Relaxed crystal structures

Pd2CdGa (P4/mmm), relaxed in r2SCAN:
{"group": "P4/mmm", "cell": {"a": 3.017, "c": 6.903}, "sites": [["Pd", "2g", 0, 0, 0.2836], ["Cd", "1c", 0.5, 0.5, 0], ["Ga", "1d", 0.5, 0.5, 0.5]]}

LiPd2As (Fm-3m), relaxed in r2SCAN:
{"group": "Fm-3m", "cell": {"a": 6.089}, "sites": [["Pd", "8c", 0.25, 0.25, 0.25], ["Li", "4b", 0.5, 0.5, 0.5], ["As", "4a", 0, 0, 0]]}

LiPd2Te (Fm-3m), relaxed in r2SCAN:
{"group": "Fm-3m", "cell": {"a": 6.406}, "sites": [["Pd", "8c", 0.25, 0.25, 0.25], ["Li", "4b", 0.5, 0.5, 0.5], ["Te", "4a", 0, 0, 0]]}

Pd2ZnSb (Fm-3m), relaxed in r2SCAN:
{"group": "Fm-3m", "cell": {"a": 6.402}, "sites": [["Pd", "8c", 0.25, 0.25, 0.25], ["Zn", "4b", 0.5, 0.5, 0.5], ["Sb", "4a", 0, 0, 0]]}

LiPd2B (R-3m), relaxed in r2SCAN:
{"group": "R-3m", "cell": {"a": 3.077, "c": 20.153}, "sites": [["Pd", "6c", 0, 0, 0.276], ["Li", "3b", 0, 0, 0.5], ["B", "3a", 0, 0, 0]]}

LiPd2B (Amm2), relaxed in r2SCAN:
{"group": "Amm2", "cell": {"a": 2.952, "b": 2.938, "c": 11.064}, "sites": [["Pd", "2a", 0, 0, 0.143], ["Pd", "2a", 0, 0, 0.8583], ["Li", "2b", 0.5, 0, 0.4963], ["B", "2b", 0.5, 0, 0.7198]]}

LiPd2B (R3m), relaxed in r2SCAN:
{"group": "R3m", "cell": {"a": 2.905, "c": 21.502}, "sites": [["Pd", "3a", 0, 0, 0.2687], ["Pd", "3a", 0, 0, 0.3969], ["Li", "3a", 0, 0, 0.8336], ["B", "3a", 0, 0, -0.0006]]}

Pd2GeSb (P-6m2), relaxed in PBEsol:
{"group": "P-6m2", "cell": {"a": 3.861, "c": 5.694}, "sites": [["Pd", "2g", 0, 0, 0.2375], ["Ge", "1c", "1/3", "2/3", 0], ["Sb", "1f", "2/3", "1/3", 0.5]]}

Pd2SbAs (P-6m2), relaxed in PBEsol:
{"group": "P-6m2", "cell": {"a": 3.931, "c": 5.579}, "sites": [["Pd", "2g", 0, 0, 0.2424], ["As", "1c", "1/3", "2/3", 0], ["Sb", "1f", "2/3", "1/3", 0.5]]}

Pd2GeAs (P-6m2), relaxed in r2SCAN:
{"group": "P-6m2", "cell": {"a": 3.719, "c": 5.704}, "sites": [["Pd", "2g", 0, 0, 0.2446], ["Ge", "1c", "1/3", "2/3", 0], ["As", "1f", "2/3", "1/3", 0.5]]}

Pd2SnSb (P-6m2), relaxed in PBEsol:
{"group": "P-6m2", "cell": {"a": 4.05, "c": 5.598}, "sites": [["Pd", "2g", 0, 0, 0.2505], ["Sn", "1c", "1/3", "2/3", 0], ["Sb", "1f", "2/3", "1/3", 0.5]]}

Pd2AlSi (Fm-3m), relaxed in PBEsol:
{"group": "Fm-3m", "cell": {"a": 6.054}, "sites": [["Pd", "8c", 0.25, 0.25, 0.25], ["Al", "4b", 0.5, 0.5, 0.5], ["Si", "4a", 0, 0, 0]]}

Pd2GaSi (Fm-3m), relaxed in PBEsol:
{"group": "Fm-3m", "cell": {"a": 6.08}, "sites": [["Pd", "8c", 0.25, 0.25, 0.25], ["Ga", "4b", 0.5, 0.5, 0.5], ["Si", "4a", 0, 0, 0]]}

Pd2GaSi (Fm-3m), relaxed in r2SCAN:
{"group": "Fm-3m", "cell": {"a": 6.104}, "sites": [["Pd", "8c", 0.25, 0.25, 0.25], ["Ga", "4b", 0.5, 0.5, 0.5], ["Si", "4a", 0, 0, 0]]}
